Relaxed point defects in SiGeZn2Li2Ag2O8 (P21)

Each is one defect in a periodic cell, named by the atoms that it adds and removes. Nearby atoms may have rearranged, and its site needn't be the most stable one. Unless it was free, the lattice is the bulk crystal's, which may come from another functional.

Ge in place of one Ag atom (Ag15Ge9Li16O64Si8Zn16, charge +1), loosely relaxed in r2SCAN:
128
Lattice="6.8159 0 10.4476 6.8824 0 -10.4431 6.8492 10.6944 0.0023" pbc="T T T"
O 12.483 8.937 -9.96
O 8.831 1.835 -8.344
Ge 10.365 6.309 -8.058
Li 12.089 9.007 -8.022
Ag 6.813 1.006 -7.7
O 10.325 4.581 -7.702
Li 8.501 3.62 -7.629
O 11.761 7.174 -7.408
O 13.784 9.399 -7.035
O 10.226 1.28 -5.877
O 8.11 3.553 -5.706
Li 8.596 7.07 -5.474
Zn 12.085 7.072 -5.429
Si 13.776 9.639 -5.409
O 13.694 5.926 -5.309
Ag 10.364 9.594 -5.323
O 6.881 0.565 -5.137
Zn 8.494 1.713 -5.061
Ag 10.217 4.23 -5.088
Si 6.821 4.313 -5.051
Li 5.153 1.713 -5.049
O 12.465 8.902 -4.758
O 15.085 8.906 -4.74
O 10.351 6.65 -4.608
O 6.814 4.098 -3.417
O 13.63 4.091 -3.396
O 8.807 1.848 -3.109
O 11.639 1.844 -3.112
O 4.785 1.873 -3.14
Ag 6.933 6.411 -2.782
Ge 10.332 6.407 -2.84
Ag 13.765 6.395 -2.761
Zn 8.557 9.02 -2.802
Li 12.068 9.002 -2.813
Zn 15.405 9.025 -2.795
O 17.122 9.986 -2.675
O 10.275 4.652 -2.565
O 10.265 10.018 -2.631
Ag 6.782 1.006 -2.503
Zn 5.22 3.638 -2.454
Ge 10.225 1.049 -2.41
Ge 3.368 1.084 -2.423
Li 8.503 3.656 -2.421
Zn 11.981 3.663 -2.427
O 8.927 7.206 -2.121
O 11.744 7.203 -2.128
O 15.758 7.209 -2.067
O 13.758 9.415 -1.819
O 3.363 1.427 -0.672
O 10.208 1.294 -0.645
O 8.077 3.562 -0.484
O 12.306 3.605 -0.477
O 14.927 3.608 -0.507
O 5.462 3.687 -0.471
Li 8.602 7.11 -0.203
Zn 12.059 7.097 -0.179
Li 15.356 7.096 -0.178
Si 6.906 9.681 -0.188
Si 13.754 9.665 -0.193
Ge 3.441 4.273 -0.066
O 13.671 5.949 -0.071
O 6.897 5.959 -0.055
Zn 5.306 7.109 -0.149
Ag 17.2 9.61 -0.104
Ag 10.351 9.657 -0.103
O 6.858 0.594 0.06
O 13.695 0.608 0.071
Ag 10.177 4.284 0.1
Li 5.16 1.701 0.207
Zn 8.479 1.725 0.168
Li 11.963 1.742 0.198
Zn 1.596 1.75 0.161
Si 6.827 4.346 0.205
Si 13.617 4.327 0.179
O 12.451 8.933 0.475
O 15.069 8.939 0.47
O 8.217 8.962 0.479
O 17.268 6.328 0.557
O 10.339 6.67 0.666
O 6.786 4.066 1.819
O 13.638 4.054 1.8
O 4.784 1.82 2.096
O 8.793 1.84 2.118
O 11.629 1.832 2.117
Ge 10.321 6.392 2.425
Zn 8.548 8.992 2.428
Li 12.054 8.979 2.419
Zn 15.394 9.007 2.424
Ag 6.942 6.37 2.503
Ag 13.707 6.354 2.488
O 10.264 9.972 2.533
O 17.106 9.976 2.551
Ag 6.782 0.987 2.741
O 10.273 4.63 2.664
Ge 3.362 1.033 2.801
Ge 10.211 1.039 2.815
Zn 5.167 3.61 2.827
Li 8.475 3.642 2.811
Zn 11.994 3.651 2.785
O 15.758 7.148 2.998
O 8.92 7.187 3.157
O 11.721 7.185 3.163
O 13.749 9.381 3.411
O 10.182 1.288 4.581
O 12.316 3.591 4.746
O 5.477 3.56 4.759
O 8.085 3.572 4.769
Si 13.727 9.632 5.036
O 13.688 5.931 5.127
Li 8.56 7.039 5.064
Zn 12.043 7.042 5.107
Ag 10.329 9.583 5.1
O 6.826 0.56 5.296
Ag 10.187 4.206 5.267
Li 5.103 1.706 5.422
Zn 8.43 1.702 5.369
Si 6.772 4.309 5.418
O 12.425 8.891 5.705
O 15.046 8.92 5.699
O 10.351 6.451 5.989
O 8.772 1.878 7.315
Li 12.042 9.031 7.641
Ge 10.313 6.405 7.762
Ag 6.757 1.025 7.957
Li 8.36 3.626 8.017
O 10.298 4.686 8.365
O 11.743 7.236 8.37
O 13.73 9.428 8.635

Ge in place of one Ag atom (Ag15Ge9Li16O64Si8Zn16, charge +2, atomic moments summing to 0.9 μB), loosely relaxed in r2SCAN:
128
Lattice="6.8159 0 10.4476 6.8824 0 -10.4431 6.8492 10.6944 0.0023" pbc="T T T"
O 12.482 8.971 -9.967
O 8.827 1.796 -8.314
O 10.333 4.475 -8.101
Ge 10.358 6.251 -8.141
Li 12.083 8.988 -8.025
Ag 6.795 0.974 -7.702
Li 8.473 3.567 -7.629
O 11.754 7.082 -7.478
O 13.773 9.367 -7.04
O 10.228 1.274 -5.857
O 8.129 3.565 -5.689
Li 8.608 7.056 -5.49
Zn 12.069 7.056 -5.464
Si 13.767 9.622 -5.416
O 13.694 5.936 -5.323
Ag 10.365 9.605 -5.309
O 6.87 0.549 -5.147
Zn 8.481 1.695 -5.063
Ag 10.21 4.209 -5.104
Li 5.156 1.712 -5.046
Si 6.822 4.319 -5.049
O 12.454 8.877 -4.773
O 15.081 8.905 -4.74
O 10.357 6.591 -4.616
O 6.794 4.111 -3.41
O 13.654 4.101 -3.408
O 4.785 1.899 -3.125
O 8.802 1.863 -3.116
O 11.647 1.865 -3.118
Ag 6.941 6.448 -2.821
Ge 10.338 6.395 -2.839
Ag 13.756 6.428 -2.803
Zn 8.572 9.024 -2.799
Li 12.068 9.006 -2.816
Zn 15.405 9.064 -2.8
O 10.272 10.034 -2.617
O 17.124 10.016 -2.645
Ag 6.786 1.016 -2.506
O 10.29 4.645 -2.507
Ge 3.37 1.099 -2.41
Ge 10.227 1.086 -2.411
Zn 5.208 3.657 -2.443
Li 8.485 3.666 -2.422
Zn 12.01 3.678 -2.427
O 8.933 7.202 -2.131
O 11.747 7.203 -2.136
O 15.749 7.233 -2.09
O 13.756 9.422 -1.817
O 3.38 1.454 -0.662
O 10.215 1.373 -0.648
O 7.967 3.551 -0.515
O 12.492 3.572 -0.511
O 15.143 3.738 -0.372
O 5.325 3.79 -0.393
Li 8.609 7.104 -0.213
Zn 12.061 7.104 -0.19
Zn 5.343 7.175 -0.207
Li 15.307 7.151 -0.228
Si 6.923 9.698 -0.191
Si 13.747 9.678 -0.192
Ge 3.434 4.393 -0.087
O 13.706 5.984 -0.056
Ag 10.352 9.649 -0.1
Ag 17.194 9.671 -0.095
O 6.87 5.977 -0.047
O 6.845 0.607 0.056
O 13.73 0.628 0.059
Ag 10.211 4.233 0.068
Zn 1.644 1.726 0.196
Li 5.142 1.675 0.231
Zn 8.465 1.739 0.164
Li 12.005 1.751 0.191
Si 6.786 4.373 0.234
Si 13.701 4.377 0.224
O 17.243 6.259 0.43
O 12.452 8.934 0.477
O 8.22 8.962 0.479
O 15.074 8.962 0.467
O 10.347 6.63 0.642
O 6.778 4.071 1.834
O 13.667 4.072 1.829
O 4.792 1.77 2.116
O 8.797 1.831 2.108
O 11.631 1.824 2.105
Ge 10.324 6.37 2.403
Zn 8.545 8.979 2.431
Li 12.052 8.971 2.425
Zn 15.4 8.993 2.423
Ag 6.982 6.368 2.513
Ag 13.675 6.39 2.5
O 10.28 4.604 2.626
O 10.263 9.943 2.557
O 17.11 9.964 2.557
Ag 6.807 0.957 2.739
Ge 3.365 1 2.826
Ge 10.215 1.033 2.811
Zn 5.184 3.545 2.832
Li 8.478 3.629 2.8
Zn 12.005 3.638 2.78
O 15.772 7.086 2.937
O 8.937 7.173 3.151
O 11.706 7.175 3.16
O 13.763 9.347 3.415
O 10.187 1.291 4.577
O 8.065 3.561 4.748
O 12.329 3.587 4.74
O 5.447 3.598 4.757
Si 13.74 9.617 5.037
O 13.693 5.936 5.128
Li 8.564 7.037 5.055
Zn 12.043 7.042 5.097
Ag 10.332 9.564 5.118
Ag 10.182 4.185 5.244
O 6.836 0.547 5.289
Li 5.109 1.696 5.426
Zn 8.436 1.701 5.373
Si 6.772 4.321 5.406
O 12.433 8.885 5.707
O 15.06 8.906 5.701
O 10.352 6.416 5.972
O 8.777 1.9 7.326
Li 12.042 9.061 7.633
Ge 10.302 6.441 7.738
Ag 6.757 1.019 7.933
Li 8.378 3.644 8.027
O 11.739 7.258 8.338
O 10.29 4.731 8.427
O 13.737 9.431 8.635

Ge in place of one Zn atom (Ag16Ge9Li16O64Si8Zn15, charge +2), loosely relaxed in r2SCAN:
128
Lattice="6.8159 0 10.4476 6.8824 0 -10.4431 6.8492 10.6944 0.0023" pbc="T T T"
O 12.546 9.031 -9.97
O 8.843 1.812 -8.477
Ge 10.36 6.422 -8.027
Li 12.106 9.018 -8.019
O 10.294 4.648 -7.839
Li 8.524 3.725 -7.592
Ag 6.733 1.095 -7.514
O 11.778 7.204 -7.319
O 13.809 9.458 -7.037
O 10.166 1.323 -5.94
O 8.101 3.569 -5.708
Li 8.582 7.069 -5.415
Zn 12.095 7.071 -5.37
Ag 10.378 9.561 -5.359
Si 13.779 9.663 -5.402
O 13.71 5.938 -5.279
O 6.857 0.594 -5.132
Ag 10.2 4.27 -5.101
Li 5.112 1.73 -4.965
Zn 8.468 1.741 -5.037
Si 6.802 4.306 -5.023
O 12.476 8.922 -4.746
O 15.095 8.948 -4.743
O 10.354 6.649 -4.56
O 6.792 4.044 -3.4
O 13.641 4.061 -3.396
O 11.591 1.868 -3.152
O 8.785 1.846 -3.109
O 4.746 1.824 -3.006
Ge 10.344 6.384 -2.796
Ag 13.801 6.404 -2.782
Zn 8.562 8.949 -2.843
Li 12.105 8.976 -2.803
Zn 15.418 9.009 -2.79
Ag 6.925 6.344 -2.725
O 17.134 9.99 -2.683
O 10.261 9.962 -2.571
Ag 6.791 1.013 -2.456
O 10.279 4.63 -2.529
Ge 3.303 1.015 -2.431
Ge 10.203 1.049 -2.417
Li 8.483 3.647 -2.399
Zn 5.152 3.677 -2.42
Zn 11.986 3.664 -2.44
O 8.929 7.18 -2.089
O 11.771 7.168 -2.098
O 15.779 7.2 -2.087
O 13.772 9.412 -1.811
O 10.184 1.298 -0.654
O 3.151 1.302 -0.596
O 12.341 3.534 -0.48
O 5.487 3.568 -0.476
O 8.091 3.568 -0.469
O 14.942 3.361 -0.367
Li 8.593 7.015 -0.184
Zn 12.151 7.004 -0.164
Li 15.449 7.1 -0.185
Ag 10.423 9.388 -0.181
Si 13.772 9.642 -0.183
Si 7.003 9.652 -0.197
O 13.772 5.822 -0.087
O 6.835 5.936 -0.069
Zn 5.266 7.136 -0.147
Ag 17.211 9.601 -0.12
O 6.839 0.567 0.092
O 13.945 0.645 0.081
Ag 10.18 4.263 0.11
Ag 3.422 4.428 0.071
Ge 1.647 1.732 0.216
Li 5.206 1.745 0.195
Zn 8.453 1.725 0.177
Li 11.837 1.775 0.207
Si 13.609 4.24 0.241
Si 6.791 4.311 0.192
O 8.281 8.928 0.483
O 12.5 8.853 0.485
O 15.094 8.939 0.475
O 10.389 6.627 0.647
O 17.219 6.731 0.663
O 6.779 4.063 1.817
O 13.629 3.989 1.851
O 8.792 1.836 2.125
O 11.618 1.829 2.102
O 4.754 1.88 2.06
Ge 10.333 6.378 2.413
Li 12.085 8.953 2.403
Zn 15.4 9.002 2.422
Ag 6.907 6.349 2.507
Ag 13.751 6.35 2.505
Zn 8.556 8.972 2.452
O 10.269 9.973 2.474
O 17.119 9.975 2.563
Ag 6.757 1.011 2.723
O 10.263 4.62 2.666
Ge 3.418 1.007 2.777
Ge 10.204 1.034 2.826
Li 8.464 3.643 2.807
Zn 11.953 3.639 2.841
Zn 5.137 3.69 2.801
O 8.918 7.17 3.119
O 11.745 7.169 3.126
O 15.744 7.179 3.121
O 13.746 9.407 3.389
O 10.188 1.291 4.595
O 5.451 3.608 4.743
O 8.071 3.575 4.759
O 12.301 3.574 4.776
Li 8.569 7.067 5.041
Si 13.73 9.66 5.01
Zn 12.064 7.068 5.077
Ag 10.339 9.6 5.134
O 13.674 5.924 5.165
O 6.815 0.593 5.256
Zn 8.43 1.727 5.349
Ag 10.163 4.284 5.307
Li 5.071 1.76 5.381
Si 6.768 4.316 5.419
O 12.436 8.923 5.692
O 15.051 8.958 5.682
O 10.338 6.61 5.9
O 8.711 1.816 7.343
Li 12.037 8.999 7.636
Ge 10.312 6.398 7.668
Ag 6.635 0.918 7.78
Li 8.457 3.656 7.941
O 10.236 4.642 7.991
O 11.733 7.21 8.352
O 13.784 9.477 8.633

Zn in place of one Li atom (Ag40Ge20Li39O160Si20Zn41, charge +1), relaxed in r2SCAN:
320
Lattice="6.8824 10.6944 -10.4431 6.8824 -10.6944 -10.4431 -6.7993 0 -15.6702" pbc="T T T"
Ag 6.889 1.019 -33.812
O 7.018 -1.281 -33.154
Si 7.007 -1.034 -31.526
O 6.961 0.589 -31.27
Li 5.225 1.732 -31.139
O 5.706 -1.774 -30.863
O 3.588 -4.064 -30.689
O 4.877 1.841 -29.228
Ge 3.566 -4.292 -28.924
Li 5.309 -1.69 -28.925
O 3.512 -0.712 -28.785
O 3.523 4.634 -28.664
O 3.517 -6.052 -28.63
Ag 6.871 1.018 -28.59
Li 1.711 -7.042 -28.536
Ge 3.463 1.046 -28.525
Li 1.725 3.646 -28.528
Zn 5.24 3.655 -28.537
O 2.155 -3.499 -28.219
O 4.989 -3.5 -28.233
O 2.163 7.186 -28.214
O 6.997 -1.285 -27.926
O 3.442 1.303 -26.76
O 1.326 -7.135 -26.601
O 1.326 3.572 -26.59
O 5.568 3.598 -26.59
Li 1.797 -3.6 -26.31
Zn 5.303 -3.596 -26.286
Si 6.988 -1.035 -26.3
Li 1.797 7.057 -26.306
Ag 3.582 -1.082 -26.22
O 0.097 -10.112 -26.044
Ag 3.384 -6.348 -26.031
O 0.085 0.589 -26.042
O 6.938 0.585 -26.04
Zn 1.702 1.728 -25.951
Ag 3.431 4.242 -26.004
Zn 1.676 -8.958 -25.949
Si 0.025 -6.386 -25.93
Li 5.209 1.734 -25.919
Zn 8.548 1.727 -25.942
Si 0.024 4.309 -25.926
Si 6.881 4.313 -25.923
O 5.686 -1.774 -25.634
O 8.297 -1.76 -25.633
O 1.448 -1.75 -25.633
O 1.445 8.929 -25.637
O 3.568 -4.03 -25.467
O 3.57 6.649 -25.465
O 0.02 -6.64 -24.306
O 0.015 4.061 -24.299
O 6.868 4.065 -24.298
O 2.046 -8.841 -24.017
O 2.029 1.838 -24.001
O 4.859 1.84 -24.008
O 8.873 1.842 -23.996
Ge 3.555 -4.296 -23.702
Zn 1.775 -1.688 -23.689
Li 5.294 -1.7 -23.695
Zn 8.626 -1.685 -23.685
Ge 3.554 6.388 -23.7
Zn 1.771 8.988 -23.688
Ag 0.141 -4.335 -23.634
Ag 6.997 -4.334 -23.626
O 3.495 -0.718 -23.559
O 10.343 -0.713 -23.562
Ag 0.143 6.36 -23.633
O 3.51 -6.063 -23.474
Ag 0.008 1.017 -23.383
Ag 6.853 1.014 -23.368
O 3.505 4.63 -23.443
Zn -1.629 -7.039 -23.317
Li 1.705 -7.039 -23.305
Zn 5.222 -7.004 -23.286
Ge 3.448 1.041 -23.304
Ge 10.29 1.044 -23.299
Li 1.708 3.643 -23.311
Li 8.556 3.647 -23.303
Zn -1.631 3.659 -23.32
Zn 5.226 3.654 -23.315
O -1.876 -3.506 -23.006
O 2.142 -3.508 -22.995
O 4.978 -3.515 -23.003
O 8.986 -3.512 -23.004
O -1.878 7.189 -23.009
O 2.141 7.184 -22.994
O 4.972 7.185 -23.001
O 0.132 -1.285 -22.705
O 6.981 -1.289 -22.703
O 3.435 -9.389 -21.541
O 3.432 1.297 -21.539
O 10.276 1.297 -21.534
O -1.295 -7.104 -21.372
O 1.319 -7.124 -21.369
O 5.545 -7.115 -21.36
O -1.304 3.595 -21.366
O 1.31 3.574 -21.372
O 5.551 3.592 -21.368
O 8.163 3.567 -21.366
Zn -1.555 -3.623 -21.06
Li 1.789 -3.614 -21.084
Li 8.639 -3.617 -21.088
Si 0.12 -1.035 -21.083
Si 6.971 -1.038 -21.077
Zn -1.559 7.081 -21.063
Li 1.791 7.076 -21.083
Zn 5.297 7.057 -21.051
O 0.063 -4.76 -20.964
O 6.906 -4.771 -20.97
Zn 5.298 -3.619 -21.047
Ag 3.57 -1.095 -21.001
Ag 10.411 -1.095 -20.999
O 0.057 5.935 -20.959
O 6.915 5.931 -20.962
Ag 3.409 -6.436 -20.764
O 0.073 0.589 -20.823
O 6.924 0.583 -20.816
Ag 3.42 4.25 -20.785
Zn 1.684 -8.963 -20.713
Si 0.014 -6.382 -20.705
Si 6.861 -6.388 -20.696
Li -1.656 1.733 -20.712
Zn 1.696 1.729 -20.743
Li 5.197 1.73 -20.699
Zn 8.538 1.725 -20.723
Si 0.012 4.314 -20.708
Si 6.864 4.309 -20.702
O -1.182 -1.773 -20.416
O 1.431 -1.753 -20.412
O 5.67 -1.778 -20.412
O 8.282 -1.76 -20.411
O 1.436 8.941 -20.416
O -3.292 -4.043 -20.244
O 3.554 -4.049 -20.245
O 3.555 6.642 -20.245
O 0.003 -6.633 -19.08
O 6.847 -6.631 -19.072
O 0.005 4.059 -19.077
O 6.853 4.062 -19.076
O 2.013 -8.853 -18.775
O 4.839 -8.847 -18.771
O -2.002 1.843 -18.784
O 2.016 1.842 -18.785
O 4.844 1.841 -18.787
O 8.866 1.844 -18.776
O 11.696 1.84 -18.782
Ge -3.308 -4.304 -18.481
Ge 3.531 -4.296 -18.478
Li -1.569 -1.714 -18.486
Zn 1.764 -1.689 -18.473
Li 5.281 -1.7 -18.475
Zn 8.614 -1.688 -18.466
Li 12.123 -1.701 -18.476
Ge 3.535 6.389 -18.48
Zn 1.759 9.006 -18.463
Ag 0.131 -4.34 -18.411
Ag 6.976 -4.325 -18.407
Ag 0.127 6.382 -18.428
Ag 6.979 6.361 -18.407
O -3.373 -0.722 -18.313
O 3.478 -0.715 -18.337
O 10.331 -0.713 -18.338
O 3.478 9.981 -18.341
O 3.482 -6.054 -18.218
Ag 0.002 0.996 -18.237
Zn -1.659 3.69 -18.158
O 3.49 4.631 -18.215
Ge 3.428 -9.652 -18.071
Li 1.689 -7.048 -18.08
Zn 5.2 -7.028 -18.086
Ge -3.42 1.035 -18.115
Ge 3.433 1.043 -18.087
Ag 6.845 1.015 -18.15
Ge 10.282 1.045 -18.077
Li 1.703 3.647 -18.096
Li 8.542 3.647 -18.081
Zn 5.213 3.657 -18.093
O -1.89 -3.505 -17.779
O 2.119 -3.495 -17.772
O 4.952 -3.503 -17.782
O 8.973 -3.506 -17.773
O 2.12 7.185 -17.778
O 4.953 7.188 -17.784
O 6.969 -1.285 -17.481
O 0.114 -1.242 -17.481
O 3.404 -9.401 -16.308
O -3.415 1.311 -16.328
O 3.415 1.291 -16.319
O 10.263 1.301 -16.313
O -1.315 3.545 -16.16
O 1.291 3.557 -16.155
O 1.297 -7.124 -16.144
O 5.531 -7.101 -16.142
O 8.144 -7.122 -16.135
O 5.536 3.588 -16.146
O 8.147 3.573 -16.143
Li 1.776 -3.6 -15.858
Li 8.622 -3.614 -15.863
Si 0.086 -1.038 -15.856
Si 6.96 -1.035 -15.855
Li 1.77 7.078 -15.868
Zn -1.572 -3.65 -15.833
Zn 5.282 -3.617 -15.834
Ag -3.327 -1.199 -15.82
Ag 3.571 -1.101 -15.78
Ag 10.4 -1.09 -15.778
O 0.012 5.909 -15.754
Zn 5.281 7.072 -15.837
Ag 3.55 9.593 -15.775
O 0.052 -4.757 -15.74
O 6.892 -4.761 -15.737
O 6.894 5.933 -15.737
Ag 3.395 -6.435 -15.557
O 0.014 0.605 -15.566
O 6.911 0.587 -15.595
Ag 3.411 4.263 -15.563
Ag 10.251 4.25 -15.558
Li 5.168 -8.962 -15.472
Si 6.841 -6.381 -15.474
Zn -1.661 1.685 -15.502
Zn 1.716 1.738 -15.494
Li 5.184 1.729 -15.474
Zn 8.525 1.731 -15.504
Si 0.004 4.3 -15.482
Si 6.847 4.311 -15.478
O -1.212 -1.774 -15.2
O 5.661 -1.777 -15.189
O 8.271 -1.757 -15.188
O 1.409 -1.711 -15.187
O 5.658 8.915 -15.192
O 3.538 -4.033 -15.024
O 3.538 6.644 -15.028
O -0.027 4.027 -13.865
O 6.835 4.063 -13.852
O 6.829 -6.632 -13.849
O 4.817 -8.849 -13.563
O -2.016 1.831 -13.559
O 1.997 1.844 -13.559
O 4.823 1.843 -13.564
O 8.846 1.844 -13.555
Ge 3.519 -4.294 -13.26
Li 5.262 -1.7 -13.252
Ge 3.52 6.391 -13.263
Li 5.255 8.993 -13.257
Ag 0.115 -4.338 -13.179
Ag 6.956 -4.325 -13.188
Li -1.591 -1.715 -13.248
Zn 1.745 -1.68 -13.229
Zn 8.59 -1.679 -13.241
Ag 6.96 6.361 -13.184
O -3.386 -0.716 -13.147
O 3.461 -0.71 -13.121
O 3.466 -6.052 -13
O 3.472 4.632 -13.004
Ag 6.796 -9.687 -12.933
Zn 5.178 -7.035 -12.874
Ge 3.418 1.044 -12.851
Ag 6.825 1.019 -12.927
Li 1.69 3.65 -12.851
Zn 5.194 3.657 -12.87
Ge -3.455 1.027 -12.85
Ag 0.022 1.071 -12.799
O 2.106 -3.496 -12.556
O 4.936 -3.502 -12.556
O 4.935 7.19 -12.561
O 0.091 -1.269 -12.262
O 6.947 -1.281 -12.257
O 6.948 9.41 -12.262
O 3.393 1.298 -11.088
O 5.515 -7.106 -10.927
O 1.276 3.561 -10.919
O 5.512 3.588 -10.922
Li 1.761 -3.62 -10.642
Zn 5.264 -3.618 -10.609
Ag 3.536 -1.102 -10.551
Si 0.083 -1.042 -10.631
Si 6.935 -1.032 -10.631
Zn 5.257 7.072 -10.612
Si 6.936 9.653 -10.636
O 6.879 -4.766 -10.521
Ag -3.317 -1.111 -10.541
O 6.868 5.931 -10.516
O 0.036 0.583 -10.359
Li 5.153 -8.965 -10.25
Ag 3.379 -6.444 -10.336
Zn 1.665 1.724 -10.259
Ag 3.383 4.252 -10.334
Li -1.694 1.728 -10.226
Li 5.158 1.732 -10.242
O -1.215 -1.784 -9.97
O 1.396 -1.759 -9.971
O 5.636 -1.776 -9.967
O 5.637 8.918 -9.972
O 3.526 -4.049 -9.801
O 3.52 6.642 -9.802
O 1.975 1.841 -8.316
O 4.805 1.841 -8.329
Ge 3.507 -4.304 -8.037
Li -1.607 -1.702 -8.029
Zn 1.73 -1.694 -8.023
Li 5.242 -1.701 -8.031
Ge 3.501 6.392 -8.037
O 3.444 -0.712 -7.889
O 3.457 -6.061 -7.774
O 3.452 4.635 -7.772
Ag -0.052 1.022 -7.692
Ge 3.396 1.043 -7.621
Li 1.654 3.65 -7.632
O 2.094 -3.507 -7.332
O 0.086 -1.281 -7.039
O 3.373 1.294 -5.854
Li 1.742 -3.621 -5.422
Si 0.073 -1.036 -5.413
Ag 3.519 -1.112 -5.347
O 0.021 0.585 -5.144
Zn 1.625 1.728 -5.07
Ag 3.36 4.261 -5.136
O 1.389 -1.754 -4.749
O 1.956 1.838 -3.101
Zn 1.697 -1.712 -2.809
